Relaxed structures from a DFT study of CH3I adsorbed on Si-terminated NiSi2(111)

They can include metastable forms and reference structures, such as a clean host or a free molecule. Learned potentials proposed many of the starting structures, and made any amorphous part.

A slab (CH3INi36Si72), relaxed in rev-vdW-DF2 with the first 54 atoms held:
113
Lattice="11.5344 0 0 -5.7672 9.9891 0 0 0 27.5" pbc="T T F"
Si 0 2.22 6
Si 3.845 2.22 6
Si 7.69 2.22 6
Si -1.922 5.55 6
Si 1.922 5.55 6
Si 5.767 5.55 6
Si -3.845 8.879 6
Si 0 8.879 6
Si 3.845 8.879 6
Ni 1.922 1.11 6.785
Ni 5.767 1.11 6.785
Ni 9.612 1.11 6.785
Ni 0 4.44 6.785
Ni 3.845 4.44 6.785
Ni 7.69 4.44 6.785
Ni -1.922 7.769 6.785
Ni 1.922 7.769 6.785
Ni 5.767 7.769 6.785
Si 0 0 7.57
Si 3.845 0 7.57
Si 7.69 0 7.57
Si -1.922 3.33 7.57
Si 1.922 3.33 7.57
Si 5.767 3.33 7.57
Si -3.845 6.659 7.57
Si 0 6.659 7.57
Si 3.845 6.659 7.57
Si 1.922 1.11 9.139
Si 5.767 1.11 9.139
Si 9.612 1.11 9.139
Si 0 4.44 9.139
Si 3.845 4.44 9.139
Si 7.69 4.44 9.139
Si -1.922 7.769 9.139
Si 1.922 7.769 9.139
Si 5.767 7.769 9.139
Ni 0 0 9.924
Ni 3.845 0 9.924
Ni 7.69 0 9.924
Ni -1.922 3.33 9.924
Ni 1.922 3.33 9.924
Ni 5.767 3.33 9.924
Ni -3.845 6.659 9.924
Ni 0 6.659 9.924
Ni 3.845 6.659 9.924
Si 0 2.22 10.709
Si 3.845 2.22 10.709
Si 7.69 2.22 10.709
Si -1.922 5.55 10.709
Si 1.922 5.55 10.709
Si 5.767 5.55 10.709
Si -3.845 8.879 10.709
Si 0 8.879 10.709
Si 3.845 8.879 10.709
Si -1.887 3.308 12.271
Si 1.957 3.311 12.273
Si 5.801 3.309 12.271
Si -3.811 6.64 12.272
Si 0.035 6.639 12.271
Si 3.878 6.639 12.271
Si -5.734 9.971 12.271
Si -1.888 9.971 12.271
Si 1.956 9.966 12.272
Ni 0.037 2.2 13.067
Ni 3.882 2.2 13.067
Ni 7.726 2.194 13.061
Ni -1.883 5.527 13.06
Ni 1.959 5.528 13.067
Ni 5.801 5.527 13.061
Ni -3.808 8.861 13.059
Ni 0.035 8.856 13.068
Ni 3.883 8.857 13.067
Si 7.729 4.415 13.839
Si 1.962 1.087 13.85
Si 5.806 1.086 13.851
Si 9.652 1.086 13.851
Si 0.04 4.417 13.852
Si 3.883 4.417 13.853
Si -1.887 7.744 13.852
Si 1.962 7.746 13.853
Si 5.81 7.744 13.852
Si 0.053 2.189 15.447
Si 3.903 2.189 15.448
Si 7.745 2.185 15.438
Si -1.857 5.51 15.439
Si 1.979 5.52 15.448
Si 5.813 5.51 15.44
Si 0.05 8.843 15.446
Si 3.905 8.843 15.446
Si -3.789 8.862 15.436
Ni 7.746 4.403 16.138
Ni 1.978 1.083 16.158
Ni 5.824 1.076 16.158
Ni 9.667 1.076 16.159
Ni 0.057 4.408 16.163
Ni 3.9 4.408 16.164
Ni -1.875 7.733 16.161
Ni 1.978 7.738 16.162
Ni 5.831 7.734 16.161
Si -1.873 3.299 16.889
Si 1.978 3.299 16.883
Si 5.829 3.3 16.89
Si -3.789 6.613 16.857
Si 0.051 6.629 16.894
Si 3.905 6.629 16.895
Si -5.711 9.956 16.885
Si -1.867 9.956 16.885
Si 1.978 9.957 16.873
H -4.678 8.803 19.57
H -2.868 8.786 19.588
I 7.733 6.303 19.986
C -3.782 8.455 20.093
H -3.789 8.727 21.151

A slab (CH3INi36Si72), relaxed in rev-vdW-DF2 with the first 54 atoms held:
113
Lattice="11.5344 0 0 -5.7672 9.9891 0 0 0 27.5" pbc="T T F"
Si 0 2.22 6
Si 3.845 2.22 6
Si 7.69 2.22 6
Si -1.922 5.55 6
Si 1.922 5.55 6
Si 5.767 5.55 6
Si -3.845 8.879 6
Si 0 8.879 6
Si 3.845 8.879 6
Ni 1.922 1.11 6.785
Ni 5.767 1.11 6.785
Ni 9.612 1.11 6.785
Ni 0 4.44 6.785
Ni 3.845 4.44 6.785
Ni 7.69 4.44 6.785
Ni -1.922 7.769 6.785
Ni 1.922 7.769 6.785
Ni 5.767 7.769 6.785
Si 0 0 7.57
Si 3.845 0 7.57
Si 7.69 0 7.57
Si -1.922 3.33 7.57
Si 1.922 3.33 7.57
Si 5.767 3.33 7.57
Si -3.845 6.659 7.57
Si 0 6.659 7.57
Si 3.845 6.659 7.57
Si 1.922 1.11 9.139
Si 5.767 1.11 9.139
Si 9.612 1.11 9.139
Si 0 4.44 9.139
Si 3.845 4.44 9.139
Si 7.69 4.44 9.139
Si -1.922 7.769 9.139
Si 1.922 7.769 9.139
Si 5.767 7.769 9.139
Ni 0 0 9.924
Ni 3.845 0 9.924
Ni 7.69 0 9.924
Ni -1.922 3.33 9.924
Ni 1.922 3.33 9.924
Ni 5.767 3.33 9.924
Ni -3.845 6.659 9.924
Ni 0 6.659 9.924
Ni 3.845 6.659 9.924
Si 0 2.22 10.709
Si 3.845 2.22 10.709
Si 7.69 2.22 10.709
Si -1.922 5.55 10.709
Si 1.922 5.55 10.709
Si 5.767 5.55 10.709
Si -3.845 8.879 10.709
Si 0 8.879 10.709
Si 3.845 8.879 10.709
Si -1.89 3.309 12.271
Si 1.956 3.31 12.272
Si 5.801 3.31 12.272
Si -3.808 6.638 12.272
Si 0.034 6.641 12.27
Si 3.88 6.641 12.271
Si -5.733 9.968 12.271
Si -1.888 9.969 12.272
Si 1.957 9.97 12.273
Ni 0.034 2.198 13.059
Ni 3.882 2.198 13.064
Ni 7.725 2.199 13.066
Ni -1.882 5.526 13.069
Ni 1.959 5.531 13.058
Ni 5.806 5.528 13.064
Ni -3.807 8.855 13.063
Ni 0.036 8.858 13.065
Ni 3.881 8.859 13.067
Si 1.96 1.087 13.844
Si 3.883 4.418 13.845
Si 5.807 1.087 13.851
Si 9.651 1.089 13.853
Si 0.045 4.414 13.857
Si 7.731 4.417 13.853
Si -1.882 7.745 13.853
Si 1.961 7.746 13.851
Si 5.807 7.747 13.851
Si 0.047 2.182 15.438
Si 3.903 2.187 15.446
Si 7.744 2.19 15.446
Si -1.861 5.514 15.449
Si 1.977 5.528 15.435
Si 5.823 5.517 15.442
Si -3.788 8.846 15.44
Si 0.053 8.847 15.445
Si 3.902 8.849 15.447
Ni 1.975 1.075 16.145
Ni 3.899 4.412 16.148
Ni 5.821 1.078 16.157
Ni 9.664 1.079 16.161
Ni 0.065 4.402 16.166
Ni 7.748 4.408 16.161
Ni -1.866 7.734 16.161
Ni 1.976 7.741 16.157
Ni 5.824 7.738 16.157
Si -1.863 3.297 16.89
Si 1.988 3.292 16.873
Si 5.821 3.297 16.889
Si -3.79 6.628 16.878
Si 0.059 6.625 16.89
Si 3.898 6.63 16.879
Si -5.709 9.96 16.889
Si -1.871 9.958 16.888
Si 1.975 9.959 16.884
H 3.92 5.079 19.411
I 3.113 2.579 19.922
C 3.989 4.502 20.341
H 5.03 4.327 20.624
H 3.414 4.959 21.15

A slab (CH3INi36Si72), relaxed in rev-vdW-DF2 with the first 54 atoms held:
113
Lattice="11.5344 0 0 -5.7672 9.9891 0 0 0 27.5" pbc="T T F"
Si 0 2.22 6
Si 3.845 2.22 6
Si 7.69 2.22 6
Si -1.922 5.55 6
Si 1.922 5.55 6
Si 5.767 5.55 6
Si -3.845 8.879 6
Si 0 8.879 6
Si 3.845 8.879 6
Ni 1.922 1.11 6.785
Ni 5.767 1.11 6.785
Ni 9.612 1.11 6.785
Ni 0 4.44 6.785
Ni 3.845 4.44 6.785
Ni 7.69 4.44 6.785
Ni -1.922 7.769 6.785
Ni 1.922 7.769 6.785
Ni 5.767 7.769 6.785
Si 0 0 7.57
Si 3.845 0 7.57
Si 7.69 0 7.57
Si -1.922 3.33 7.57
Si 1.922 3.33 7.57
Si 5.767 3.33 7.57
Si -3.845 6.659 7.57
Si 0 6.659 7.57
Si 3.845 6.659 7.57
Si 1.922 1.11 9.139
Si 5.767 1.11 9.139
Si 9.612 1.11 9.139
Si 0 4.44 9.139
Si 3.845 4.44 9.139
Si 7.69 4.44 9.139
Si -1.922 7.769 9.139
Si 1.922 7.769 9.139
Si 5.767 7.769 9.139
Ni 0 0 9.924
Ni 3.845 0 9.924
Ni 7.69 0 9.924
Ni -1.922 3.33 9.924
Ni 1.922 3.33 9.924
Ni 5.767 3.33 9.924
Ni -3.845 6.659 9.924
Ni 0 6.659 9.924
Ni 3.845 6.659 9.924
Si 0 2.22 10.709
Si 3.845 2.22 10.709
Si 7.69 2.22 10.709
Si -1.922 5.55 10.709
Si 1.922 5.55 10.709
Si 5.767 5.55 10.709
Si -3.845 8.879 10.709
Si 0 8.879 10.709
Si 3.845 8.879 10.709
Si -1.887 3.309 12.271
Si 1.956 3.309 12.271
Si 5.801 3.31 12.273
Si -3.81 6.641 12.271
Si 0.034 6.637 12.272
Si 3.878 6.642 12.271
Si -5.733 9.97 12.273
Si -1.889 9.968 12.271
Si 1.957 9.968 12.271
Ni 0.037 2.199 13.067
Ni 3.879 2.197 13.061
Ni 7.729 2.197 13.06
Ni -1.888 5.527 13.068
Ni 1.961 5.527 13.067
Ni 5.804 5.531 13.059
Ni -3.808 8.859 13.066
Ni 0.037 8.854 13.061
Ni 3.882 8.859 13.067
Si 5.806 1.086 13.84
Si 1.96 1.088 13.853
Si 9.652 1.088 13.852
Si 0.039 4.417 13.853
Si 3.887 4.415 13.853
Si 7.725 4.414 13.852
Si -1.883 7.746 13.851
Si 1.962 7.746 13.851
Si 5.807 7.747 13.85
Si 0.056 2.191 15.448
Si 3.89 2.181 15.44
Si 7.755 2.181 15.439
Si -1.872 5.514 15.446
Si 1.982 5.514 15.446
Si 5.822 5.533 15.436
Si -3.786 8.849 15.447
Si 0.056 8.845 15.438
Si 3.897 8.848 15.447
Ni 5.823 1.075 16.139
Ni 1.977 1.079 16.164
Ni 9.669 1.078 16.163
Ni 0.055 4.409 16.161
Ni 3.909 4.404 16.161
Ni 7.737 4.404 16.161
Ni -1.866 7.736 16.158
Ni 1.978 7.736 16.159
Ni 5.823 7.743 16.158
Si -1.872 3.3 16.894
Si 1.982 3.3 16.894
Si 5.823 3.284 16.858
Si -3.79 6.627 16.884
Si 0.055 6.628 16.873
Si 3.901 6.627 16.886
Si -5.712 9.958 16.883
Si -1.861 9.96 16.89
Si 1.972 9.959 16.89
H 4.959 5.493 19.587
H 6.769 5.463 19.585
I 5.825 2.986 19.991
C 5.859 5.138 20.1
H 5.864 5.409 21.158

A slab (CH3INi36Si72), relaxed in rev-vdW-DF2 with the first 54 atoms held:
113
Lattice="11.5344 0 0 -5.7672 9.9891 0 0 0 27.5" pbc="T T F"
Si 0 2.22 6
Si 3.845 2.22 6
Si 7.69 2.22 6
Si -1.922 5.55 6
Si 1.922 5.55 6
Si 5.767 5.55 6
Si -3.845 8.879 6
Si 0 8.879 6
Si 3.845 8.879 6
Ni 1.922 1.11 6.785
Ni 5.767 1.11 6.785
Ni 9.612 1.11 6.785
Ni 0 4.44 6.785
Ni 3.845 4.44 6.785
Ni 7.69 4.44 6.785
Ni -1.922 7.769 6.785
Ni 1.922 7.769 6.785
Ni 5.767 7.769 6.785
Si 0 0 7.57
Si 3.845 0 7.57
Si 7.69 0 7.57
Si -1.922 3.33 7.57
Si 1.922 3.33 7.57
Si 5.767 3.33 7.57
Si -3.845 6.659 7.57
Si 0 6.659 7.57
Si 3.845 6.659 7.57
Si 1.922 1.11 9.139
Si 5.767 1.11 9.139
Si 9.612 1.11 9.139
Si 0 4.44 9.139
Si 3.845 4.44 9.139
Si 7.69 4.44 9.139
Si -1.922 7.769 9.139
Si 1.922 7.769 9.139
Si 5.767 7.769 9.139
Ni 0 0 9.924
Ni 3.845 0 9.924
Ni 7.69 0 9.924
Ni -1.922 3.33 9.924
Ni 1.922 3.33 9.924
Ni 5.767 3.33 9.924
Ni -3.845 6.659 9.924
Ni 0 6.659 9.924
Ni 3.845 6.659 9.924
Si 0 2.22 10.709
Si 3.845 2.22 10.709
Si 7.69 2.22 10.709
Si -1.922 5.55 10.709
Si 1.922 5.55 10.709
Si 5.767 5.55 10.709
Si -3.845 8.879 10.709
Si 0 8.879 10.709
Si 3.845 8.879 10.709
Si -1.888 3.31 12.272
Si 1.956 3.309 12.271
Si 5.801 3.31 12.272
Si -3.809 6.641 12.271
Si 0.037 6.638 12.272
Si 3.879 6.641 12.27
Si -5.733 9.969 12.273
Si -1.888 9.968 12.271
Si 1.957 9.969 12.272
Ni 0.036 2.199 13.065
Ni 3.879 2.197 13.059
Ni 7.727 2.198 13.065
Ni -1.883 5.528 13.064
Ni 1.964 5.526 13.069
Ni 5.804 5.531 13.058
Ni -3.808 8.859 13.067
Ni 0.038 8.855 13.063
Ni 3.882 8.858 13.065
Si 5.805 1.086 13.844
Si 7.728 4.418 13.845
Si 1.962 1.089 13.853
Si 9.652 1.087 13.85
Si 0.041 4.417 13.853
Si 3.89 4.414 13.857
Si -1.882 7.747 13.851
Si 1.963 7.745 13.853
Si 5.806 7.746 13.851
Si 0.055 2.189 15.445
Si 3.893 2.182 15.438
Si 7.748 2.186 15.446
Si -1.865 5.517 15.442
Si 1.985 5.513 15.449
Si 5.823 5.528 15.435
Si -3.787 8.849 15.448
Si 0.057 8.846 15.441
Si 3.899 8.847 15.445
Ni 5.821 1.075 16.145
Ni 7.744 4.412 16.147
Ni 1.975 1.078 16.161
Ni 9.666 1.077 16.156
Ni 0.059 4.408 16.161
Ni 3.911 4.402 16.167
Ni -1.865 7.738 16.157
Ni 1.98 7.734 16.161
Ni 5.822 7.741 16.158
Si -1.868 3.297 16.888
Si 1.983 3.297 16.89
Si 5.834 3.292 16.874
Si -3.79 6.629 16.88
Si 0.056 6.628 16.878
Si 3.904 6.625 16.89
Si -5.714 9.959 16.884
Si -1.864 9.96 16.889
Si 1.975 9.957 16.888
H 7.853 5.037 19.411
I 6.992 2.556 19.921
C 7.886 4.47 20.349
H 8.915 4.282 20.664
H 7.295 4.944 21.135

A slab (CH3INi36Si72), relaxed in rev-vdW-DF2 with the first 54 atoms held:
113
Lattice="11.5344 0 0 -5.7672 9.9891 0 0 0 27.5" pbc="T T F"
Si 0 2.22 6
Si 3.845 2.22 6
Si 7.69 2.22 6
Si -1.922 5.55 6
Si 1.922 5.55 6
Si 5.767 5.55 6
Si -3.845 8.879 6
Si 0 8.879 6
Si 3.845 8.879 6
Ni 1.922 1.11 6.785
Ni 5.767 1.11 6.785
Ni 9.612 1.11 6.785
Ni 0 4.44 6.785
Ni 3.845 4.44 6.785
Ni 7.69 4.44 6.785
Ni -1.922 7.769 6.785
Ni 1.922 7.769 6.785
Ni 5.767 7.769 6.785
Si 0 0 7.57
Si 3.845 0 7.57
Si 7.69 0 7.57
Si -1.922 3.33 7.57
Si 1.922 3.33 7.57
Si 5.767 3.33 7.57
Si -3.845 6.659 7.57
Si 0 6.659 7.57
Si 3.845 6.659 7.57
Si 1.922 1.11 9.139
Si 5.767 1.11 9.139
Si 9.612 1.11 9.139
Si 0 4.44 9.139
Si 3.845 4.44 9.139
Si 7.69 4.44 9.139
Si -1.922 7.769 9.139
Si 1.922 7.769 9.139
Si 5.767 7.769 9.139
Ni 0 0 9.924
Ni 3.845 0 9.924
Ni 7.69 0 9.924
Ni -1.922 3.33 9.924
Ni 1.922 3.33 9.924
Ni 5.767 3.33 9.924
Ni -3.845 6.659 9.924
Ni 0 6.659 9.924
Ni 3.845 6.659 9.924
Si 0 2.22 10.709
Si 3.845 2.22 10.709
Si 7.69 2.22 10.709
Si -1.922 5.55 10.709
Si 1.922 5.55 10.709
Si 5.767 5.55 10.709
Si -3.845 8.879 10.709
Si 0 8.879 10.709
Si 3.845 8.879 10.709
Si -1.889 3.307 12.272
Si 1.956 3.312 12.271
Si 5.802 3.312 12.271
Si -3.811 6.639 12.271
Si 0.035 6.638 12.271
Si 3.879 6.64 12.273
Si -5.734 9.969 12.271
Si -1.889 9.97 12.272
Si 1.957 9.969 12.271
Ni 0.038 2.197 13.067
Ni 3.881 2.201 13.059
Ni 7.724 2.197 13.068
Ni -1.886 5.524 13.061
Ni 1.959 5.529 13.067
Ni 5.804 5.529 13.067
Ni -3.811 8.857 13.061
Ni 0.039 8.856 13.06
Ni 3.881 8.858 13.067
Si -1.883 7.745 13.84
Si 1.965 1.085 13.852
Si 5.803 1.085 13.852
Si 9.651 1.087 13.853
Si 0.039 4.416 13.85
Si 3.884 4.417 13.85
Si 7.728 4.416 13.851
Si 1.963 7.747 13.852
Si 5.805 7.747 13.853
Si 0.06 2.184 15.446
Si 3.9 2.204 15.436
Si 7.74 2.184 15.446
Si -1.867 5.516 15.438
Si 1.975 5.519 15.447
Si 5.825 5.519 15.448
Si -3.8 8.84 15.44
Si 0.065 8.84 15.439
Si 3.901 8.85 15.448
Ni -1.867 7.734 16.138
Ni 1.986 1.075 16.161
Ni 5.814 1.074 16.161
Ni 9.667 1.079 16.162
Ni 0.055 4.406 16.158
Ni 3.9 4.413 16.158
Ni 7.745 4.406 16.159
Ni 1.979 7.738 16.163
Ni 5.822 7.738 16.164
Si -1.868 3.298 16.873
Si 1.978 3.297 16.884
Si 5.822 3.296 16.886
Si -3.783 6.63 16.89
Si 0.049 6.629 16.889
Si 3.9 6.629 16.883
Si -1.867 9.943 16.857
Si -5.707 9.959 16.895
Si 1.973 9.959 16.894
H 3.027 2.15 19.532
H 4.834 2.135 19.627
I -1.88 9.64 19.988
C 3.901 1.803 20.093
H 3.847 2.077 21.149
